Relaxed surfaces of Y3N2 (R-3m)

Miller indices refer to the conventional cell with roughly a = 3.5 Å, c = 26.4 Å. A slab's termination, or an adsorbate's site, needn't be the most stable one. Unless it was free, the lattice is the bulk crystal's, which may come from another functional.

A (0001) slab with Y beyond the crystal's formula (N2Y4), relaxed in r2SCAN+rVV10:
6
Lattice="3.4842 0 0 -1.7421 3.0174 0 0 0 24.0242" pbc="T T F"
Y 0 0 7.676
N 1.742 1.006 9.09
Y 0 2.012 10.375
Y 0 0 13.649
N 1.742 1.006 14.934
Y 0 2.012 16.348
